Relaxed structures from a DFT study of H on N's site in InAl7N8 (Cm)

They can include metastable forms and reference structures, such as a clean host or a free molecule. Learned potentials proposed many of the starting structures, and made any amorphous part.

A periodic cell (Al28HIn4N31), relaxed in HSE06:
64
Lattice="-5.0701 6.3149 5.4776 5.0701 6.3149 -5.4776 -5.1002 6.3149 -5.4806" pbc="T T T"
H -1.427 13.547 -9.213
Al -0.01 11.056 -8.241
N -0.684 9.485 -7.472
Al -2.57 9.499 -7.354
Al -2.495 12.655 -7.324
Al -2.651 15.792 -7.305
N -0.552 12.607 -7.243
Al -4.978 9.451 -5.553
N -3.054 9.528 -5.497
In 0.013 9.499 -5.507
In -5.07 12.632 -5.498
N -2.963 12.647 -5.483
N -3.153 15.804 -5.453
Al -5.107 15.868 -5.456
In -5.088 6.661 -5.425
N 2.164 9.387 -5.429
Al -2.539 7.9 -4.564
N -0.64 7.803 -4.482
N -5.705 10.864 -4.529
Al -2.502 11.088 -4.534
Al -2.533 14.221 -4.535
N -5.729 14.352 -4.506
N -5.698 17.406 -4.53
Al 2.277 7.799 -4.417
N -0.623 11.169 -4.449
Al -0.003 4.778 -2.771
Al -5.087 11.01 -2.774
Al -5.08 14.23 -2.759
N -3.171 4.707 -2.707
N 1.922 4.782 -2.742
Al -5.097 7.842 -2.724
N -3.179 7.912 -2.734
Al -0.109 7.905 -2.686
N -3.177 11.045 -2.734
Al -0.004 11.1 -2.69
N -3.167 14.232 -2.725
N 1.753 7.903 -2.607
N -0.731 6.305 -1.96
N -5.816 9.422 -2.047
N -0.553 3.189 -1.872
N -5.662 12.617 -1.882
N -0.7 12.66 -1.925
Al -2.47 3.144 -1.821
Al -2.605 6.301 -1.83
Al -2.511 9.496 -1.833
N -0.612 9.516 -1.809
Al -7.586 12.636 -1.848
Al -2.593 12.643 -1.833
In -5.067 9.476 -0.06
N -3.106 6.297 0.035
N -2.957 9.497 -0.001
N -8.009 12.631 -0.023
Al -5.164 12.62 -0.013
N -3.217 12.615 -0.008
Al -5.058 6.316 0.063
Al -2.512 7.911 0.936
Al -7.629 11.07 0.94
Al -2.492 11.097 0.928
Al -2.495 4.694 0.953
N -5.716 7.802 0.99
N -5.74 11.149 0.97
Al -5.07 7.888 2.737
N -3.15 7.895 2.744
N -3.153 4.755 2.752

A periodic cell (Al28HIn4N31, charge -1, net moment 1 μB), relaxed in HSE06:
64
Lattice="-5.0701 6.3149 5.4776 5.0701 6.3149 -5.4776 -5.1002 6.3149 -5.4806" pbc="T T T"
H -1.469 13.376 -9.221
Al -0.011 11.073 -8.24
N -0.697 9.485 -7.481
Al -2.585 9.504 -7.348
Al -2.481 12.674 -7.345
Al -2.632 15.782 -7.317
N -0.546 12.592 -7.202
N 2.128 9.421 -5.453
N -3.088 9.524 -5.493
In -0.008 9.495 -5.509
In -5.064 12.62 -5.495
N -2.961 12.647 -5.487
N -3.145 15.801 -5.459
Al -5.099 15.864 -5.453
In -5.139 6.727 -5.339
N -0.67 7.804 -4.487
Al 2.343 7.796 -4.487
Al -2.575 7.899 -4.533
N -5.718 10.866 -4.524
Al -2.51 11.078 -4.534
Al -2.526 14.22 -4.539
N -5.725 14.343 -4.507
N -5.702 17.383 -4.53
N -0.633 11.158 -4.432
Al 0.004 4.785 -2.785
Al -5.09 10.994 -2.77
Al -5.086 14.228 -2.759
N -3.168 4.72 -2.71
N 1.925 4.789 -2.744
Al -5.008 7.798 -2.727
N -3.089 7.925 -2.654
Al -0.096 7.907 -2.706
N 1.774 7.918 -2.653
N -3.18 11.037 -2.732
Al -0.001 11.099 -2.677
N -3.171 14.231 -2.731
N -0.705 6.305 -1.959
N -5.793 9.391 -2.047
N -0.563 3.211 -1.904
N -5.679 12.615 -1.894
N -0.701 12.643 -1.927
Al -2.475 3.152 -1.831
Al -2.576 6.301 -1.807
Al -2.479 9.506 -1.805
N -0.585 9.514 -1.8
Al -7.602 12.638 -1.839
Al -2.586 12.637 -1.834
Al 0.059 3.113 -0.078
In -5.069 9.473 -0.053
N -2.959 9.499 0.017
N -8.022 12.64 -0.024
Al -5.183 12.627 -0.021
N -3.258 12.597 -0.035
Al -5.064 6.304 0.082
N -3.106 6.3 0.052
Al -2.509 7.914 0.946
Al -7.639 11.08 0.933
Al -2.491 11.109 0.926
Al -2.505 4.698 0.956
N -5.711 7.799 1.002
N -5.751 11.154 0.962
N -3.156 7.899 2.749
N -3.149 4.753 2.756
Al -5.082 7.882 2.761

A periodic cell (Al28HIn4N31, charge -2), relaxed in HSE06:
64
Lattice="-5.0701 6.3149 5.4776 5.0701 6.3149 -5.4776 -5.1002 6.3149 -5.4806" pbc="T T T"
H -1.445 13.348 -9.199
Al -0.006 11.102 -8.254
N -0.705 9.498 -7.503
Al -2.592 9.518 -7.352
Al -2.462 12.697 -7.369
Al -2.615 15.784 -7.341
N -0.537 12.586 -7.171
N -3.113 9.536 -5.502
In -0.04 9.501 -5.521
N 2.078 9.479 -5.489
In -5.054 12.623 -5.5
N -2.955 12.659 -5.499
N -3.132 15.805 -5.473
Al -5.085 15.879 -5.461
In -5.165 6.793 -5.246
Al 2.424 7.833 -4.572
N -0.703 7.815 -4.494
Al -2.637 7.893 -4.513
N -5.728 10.877 -4.531
Al -2.516 11.083 -4.541
Al -2.515 14.228 -4.547
N -5.715 14.351 -4.522
N -5.708 17.378 -4.541
N -0.642 11.162 -4.426
Al 0.014 4.799 -2.805
N 1.931 4.806 -2.752
Al -5.085 10.994 -2.779
Al -5.084 14.241 -2.772
N -3.16 4.741 -2.726
Al -4.936 7.776 -2.736
Al -0.084 7.919 -2.731
N 1.794 7.935 -2.703
N -3.176 11.046 -2.735
Al 0.009 11.109 -2.677
N -3.169 14.244 -2.743
N -3.02 7.944 -2.588
N -5.772 9.385 -2.056
N -0.679 6.312 -1.966
N -0.566 3.237 -1.937
Al -7.602 12.649 -1.853
N -5.677 12.626 -1.922
N -0.691 12.638 -1.94
Al -2.477 3.17 -1.845
Al -2.549 6.311 -1.799
Al -2.451 9.527 -1.791
N -0.559 9.525 -1.802
Al -2.566 12.652 -1.833
Al 0.005 3.1 -0.09
In -5.063 9.48 -0.062
N -7.997 12.64 -0.055
N -3.283 12.606 -0.051
N -2.955 9.521 0.024
Al -5.205 12.646 -0.034
Al -5.06 6.304 0.094
N -3.097 6.319 0.056
Al -2.515 4.714 0.944
Al -2.502 7.934 0.94
Al -7.636 11.099 0.912
Al -2.49 11.135 0.919
N -5.749 11.163 0.949
N -5.703 7.809 1.002
N -3.139 4.758 2.742
N -3.157 7.913 2.739
Al -5.086 7.883 2.773

A periodic cell (Al28HIn4N31, charge +2), relaxed in DD-RSH-CAM:
64
Lattice="-5.0701 6.3149 5.4776 5.0701 6.3149 -5.4776 -5.1002 6.3149 -5.4806" pbc="T T T"
Al -0.021 11.03 -8.209
N -0.725 9.477 -7.455
Al -2.605 9.464 -7.346
Al -2.524 12.609 -7.298
N -0.596 12.618 -7.286
Al -2.626 15.788 -7.307
In -5.09 6.342 -5.477
N -2.998 6.342 -5.464
N 2.124 9.428 -5.454
N -3.141 9.472 -5.463
In -0.032 9.518 -5.509
N -2.985 12.628 -5.475
In -5.093 12.657 -5.472
N -3.165 15.792 -5.46
Al -0.022 12.63 -5.408
Al -5.114 15.8 -5.439
N -0.614 7.792 -4.476
Al -2.512 7.894 -4.526
Al 2.146 7.852 -4.525
H -5.651 7.969 -4.472
N -5.741 10.895 -4.487
Al -2.537 11.077 -4.51
Al -2.55 14.208 -4.529
N -5.761 14.337 -4.467
N -5.755 17.301 -4.471
N -0.665 11.17 -4.446
Al -0.02 4.775 -2.757
N -3.184 4.704 -2.706
N 1.893 4.751 -2.721
N -3.166 7.901 -2.722
Al -0.055 7.881 -2.692
N 1.891 7.864 -2.702
Al -5.092 11.018 -2.737
N -3.183 11.034 -2.715
Al -0.011 11.074 -2.708
Al -5.104 14.222 -2.73
N -3.188 14.221 -2.717
Al -5.008 7.877 -2.525
N -0.713 6.308 -1.95
N -5.798 9.435 -2.003
N -0.715 12.653 -1.928
Al -2.507 3.139 -1.832
N -0.58 3.161 -1.835
Al -2.59 6.282 -1.816
Al -2.491 9.491 -1.817
N -0.579 9.482 -1.806
Al -7.595 12.632 -1.84
N -5.676 12.611 -1.839
Al -2.612 12.633 -1.843
Al 0.098 3.338 -0.114
N -3.142 6.294 0.03
In -5.082 9.482 -0.001
N -2.973 9.471 0
Al -5.153 12.606 0
N -3.174 12.603 0.012
Al -2.538 7.894 0.946
Al -2.53 4.715 0.963
N -5.74 7.79 1.007
Al -2.539 11.035 0.955
Al -7.639 11.052 0.957
N -5.764 11.165 0.994
Al -5.077 7.875 2.739
N -3.166 4.747 2.766
N -3.171 7.873 2.755

A periodic cell (Al28HIn4N31, charge +1, net moment 1 μB), relaxed in DD-RSH-CAM:
64
Lattice="-5.0701 6.3149 5.4776 5.0701 6.3149 -5.4776 -5.1002 6.3149 -5.4806" pbc="T T T"
Al -0.017 11.044 -8.228
N -0.698 9.479 -7.471
Al -2.575 9.481 -7.36
Al -2.52 12.621 -7.289
Al -2.633 15.786 -7.298
N -0.589 12.597 -7.248
N -2.963 6.327 -5.488
N 1.892 6.303 -5.466
In -5.083 6.497 -5.482
N 2.143 9.411 -5.452
N -3.083 9.509 -5.491
In -0.008 9.497 -5.509
In -5.094 12.637 -5.48
N -2.984 12.632 -5.468
N -3.161 15.797 -5.454
Al -5.113 15.835 -5.448
Al -2.531 7.899 -4.553
N -0.64 7.798 -4.478
Al 2.273 7.84 -4.466
N -5.714 10.853 -4.511
Al -2.515 11.08 -4.519
Al -2.543 14.212 -4.533
N -5.745 14.343 -4.486
N -5.724 17.364 -4.505
N -0.642 11.161 -4.449
H -6.174 7.662 -4.001
Al -0.013 4.79 -2.776
Al -5.087 11.009 -2.752
N -3.18 4.711 -2.71
N 1.908 4.766 -2.732
N -3.209 7.905 -2.741
Al -0.065 7.89 -2.699
N 1.836 7.87 -2.655
N -3.179 11.034 -2.723
Al -0.004 11.075 -2.706
Al -5.086 14.227 -2.749
N -3.175 14.225 -2.723
Al -5.088 7.863 -2.564
N -0.724 6.316 -1.958
N -5.804 9.448 -1.987
N -0.713 12.644 -1.954
N -0.571 3.189 -1.889
Al -7.585 12.631 -1.851
N -5.664 12.617 -1.861
Al -2.491 3.144 -1.835
Al -2.601 6.294 -1.83
Al -2.503 9.489 -1.828
N -0.594 9.487 -1.813
Al -2.603 12.635 -1.839
Al 0.127 3.242 -0.143
N -3.121 6.293 0.028
In -5.069 9.488 -0.005
N -2.958 9.481 0
Al -5.145 12.626 -0.002
Al -5.075 6.306 0.073
Al -2.522 7.899 0.941
Al -7.636 11.061 0.946
Al -2.511 11.065 0.939
Al -2.507 4.694 0.954
N -5.729 7.79 0.995
N -5.755 11.174 0.978
Al -5.076 7.878 2.733
N -3.16 7.884 2.748
N -3.154 4.743 2.757

A periodic cell (Al28HIn4N31), relaxed in DD-RSH-CAM:
64
Lattice="-5.0701 6.3149 5.4776 5.0701 6.3149 -5.4776 -5.1002 6.3149 -5.4806" pbc="T T T"
H -1.433 13.564 -9.216
Al -0.009 11.053 -8.238
N -0.685 9.483 -7.476
Al -2.569 9.501 -7.357
Al -2.502 12.658 -7.316
Al -2.649 15.791 -7.305
N -0.558 12.604 -7.244
Al -4.976 9.463 -5.56
N -3.052 9.53 -5.501
In 0.002 9.497 -5.506
In -5.076 12.633 -5.499
N -2.966 12.646 -5.477
N -3.153 15.805 -5.454
Al -5.109 15.862 -5.454
In -5.085 6.645 -5.432
N 2.155 9.396 -5.434
Al -2.544 7.902 -4.562
N -0.647 7.801 -4.481
N -5.703 10.867 -4.526
Al -2.499 11.087 -4.535
Al -2.529 14.221 -4.537
N -5.728 14.351 -4.501
N -5.701 17.396 -4.523
Al 2.267 7.807 -4.424
N -0.623 11.169 -4.45
Al -0.002 4.783 -2.772
Al -5.087 11.01 -2.773
Al -5.078 14.231 -2.758
N -3.169 4.709 -2.71
N 1.925 4.785 -2.744
Al -5.097 7.843 -2.708
N -3.181 7.911 -2.727
Al -0.106 7.903 -2.691
N -3.177 11.043 -2.735
Al -0.006 11.097 -2.695
N -3.165 14.23 -2.727
N 1.755 7.904 -2.613
N -0.732 6.308 -1.963
N -5.813 9.424 -2.04
N -0.553 3.192 -1.877
N -5.661 12.618 -1.879
N -0.701 12.658 -1.935
Al -2.469 3.144 -1.824
Al -2.603 6.299 -1.828
Al -2.506 9.497 -1.831
N -0.609 9.513 -1.81
Al -7.582 12.633 -1.847
Al -2.592 12.641 -1.834
N -3.11 6.297 0.035
In -5.07 9.478 -0.049
N -2.957 9.49 -0.001
N -8.002 12.631 -0.023
Al -5.161 12.623 -0.009
N -3.212 12.615 -0.007
Al -5.064 6.314 0.062
Al -2.508 7.909 0.939
Al -7.622 11.069 0.938
Al -2.493 11.091 0.926
Al -2.492 4.695 0.954
N -5.714 7.798 0.992
N -5.737 11.155 0.972
Al -5.07 7.888 2.737
N -3.149 7.894 2.746
N -3.154 4.753 2.752

A periodic cell (Al28HIn4N31, charge -1, net moment 1 μB), relaxed in DD-RSH-CAM:
64
Lattice="-5.0701 6.3149 5.4776 5.0701 6.3149 -5.4776 -5.1002 6.3149 -5.4806" pbc="T T T"
H -1.468 13.382 -9.233
Al -0.011 11.073 -8.239
N -0.696 9.486 -7.483
Al -2.582 9.504 -7.35
Al -2.482 12.673 -7.343
Al -2.632 15.782 -7.318
N -0.548 12.593 -7.201
N 2.124 9.421 -5.452
N -3.082 9.527 -5.495
In -0.014 9.496 -5.508
In -5.067 12.623 -5.494
N -2.961 12.648 -5.485
N -3.144 15.801 -5.458
Al -5.1 15.863 -5.451
In -5.135 6.708 -5.347
N -0.671 7.801 -4.485
Al 2.334 7.795 -4.487
Al -2.575 7.898 -4.534
N -5.718 10.864 -4.524
Al -2.508 11.082 -4.534
Al -2.524 14.219 -4.538
N -5.726 14.345 -4.505
N -5.706 17.376 -4.526
N -0.633 11.162 -4.432
Al 0.002 4.787 -2.785
Al -5.09 10.993 -2.772
Al -5.087 14.23 -2.76
N -3.168 4.721 -2.71
N 1.924 4.788 -2.744
Al -5.005 7.801 -2.717
N -3.088 7.925 -2.653
Al -0.096 7.907 -2.706
N 1.772 7.918 -2.653
N -3.18 11.037 -2.733
Al -0.002 11.099 -2.679
N -3.171 14.232 -2.731
N -0.704 6.306 -1.96
N -5.792 9.393 -2.044
N -0.564 3.213 -1.904
N -5.678 12.615 -1.895
N -0.703 12.643 -1.931
Al -2.476 3.152 -1.829
Al -2.574 6.301 -1.809
Al -2.478 9.505 -1.804
N -0.586 9.515 -1.8
Al -7.6 12.638 -1.84
Al -2.587 12.638 -1.835
Al 0.066 3.117 -0.081
In -5.071 9.475 -0.047
N -2.958 9.499 0.017
N -8.017 12.639 -0.025
Al -5.184 12.627 -0.019
N -3.259 12.596 -0.035
Al -5.065 6.304 0.083
N -3.105 6.3 0.051
Al -2.508 7.915 0.945
Al -7.635 11.082 0.933
Al -2.493 11.107 0.928
Al -2.504 4.696 0.955
N -5.712 7.797 1.004
N -5.751 11.158 0.965
N -3.156 7.899 2.748
N -3.149 4.752 2.755
Al -5.083 7.882 2.761

A periodic cell (Al28HIn4N31, charge -2), relaxed in DD-RSH-CAM:
64
Lattice="-5.0701 6.3149 5.4776 5.0701 6.3149 -5.4776 -5.1002 6.3149 -5.4806" pbc="T T T"
H -1.447 13.36 -9.208
Al -0.006 11.1 -8.252
N -0.704 9.497 -7.504
Al -2.589 9.518 -7.355
Al -2.463 12.696 -7.368
Al -2.614 15.783 -7.342
N -0.538 12.586 -7.173
N -3.107 9.538 -5.504
In -0.044 9.504 -5.519
N 2.077 9.477 -5.487
In -5.057 12.625 -5.5
N -2.955 12.66 -5.499
N -3.131 15.805 -5.473
Al -5.087 15.876 -5.46
In -5.167 6.786 -5.252
Al 2.418 7.831 -4.572
N -0.704 7.814 -4.493
Al -2.636 7.893 -4.514
N -5.726 10.876 -4.53
Al -2.513 11.086 -4.542
Al -2.514 14.227 -4.547
N -5.716 14.352 -4.52
N -5.709 17.371 -4.536
N -0.642 11.166 -4.426
Al 0.012 4.8 -2.804
N 1.93 4.805 -2.753
Al -5.085 10.993 -2.78
Al -5.085 14.242 -2.772
N -3.159 4.741 -2.725
Al -4.936 7.78 -2.733
Al -0.084 7.918 -2.731
N 1.794 7.935 -2.704
N -3.175 11.046 -2.736
Al 0.007 11.11 -2.68
N -3.168 14.244 -2.743
N -3.02 7.943 -2.589
N -5.771 9.388 -2.053
N -0.679 6.314 -1.968
N -0.566 3.237 -1.937
Al -7.601 12.648 -1.852
N -5.677 12.626 -1.921
N -0.691 12.639 -1.942
Al -2.476 3.17 -1.842
Al -2.548 6.311 -1.801
Al -2.45 9.524 -1.79
N -0.56 9.525 -1.803
Al -2.567 12.651 -1.834
Al 0.011 3.104 -0.09
In -5.065 9.482 -0.056
N -7.998 12.639 -0.054
N -3.283 12.603 -0.052
N -2.955 9.519 0.023
Al -5.204 12.645 -0.032
Al -5.062 6.305 0.094
N -3.096 6.318 0.056
Al -2.512 4.712 0.944
Al -2.5 7.934 0.94
Al -7.634 11.099 0.913
Al -2.49 11.131 0.918
N -5.704 7.807 1.004
N -5.75 11.167 0.952
N -3.14 4.758 2.742
N -3.156 7.912 2.739
Al -5.086 7.884 2.771
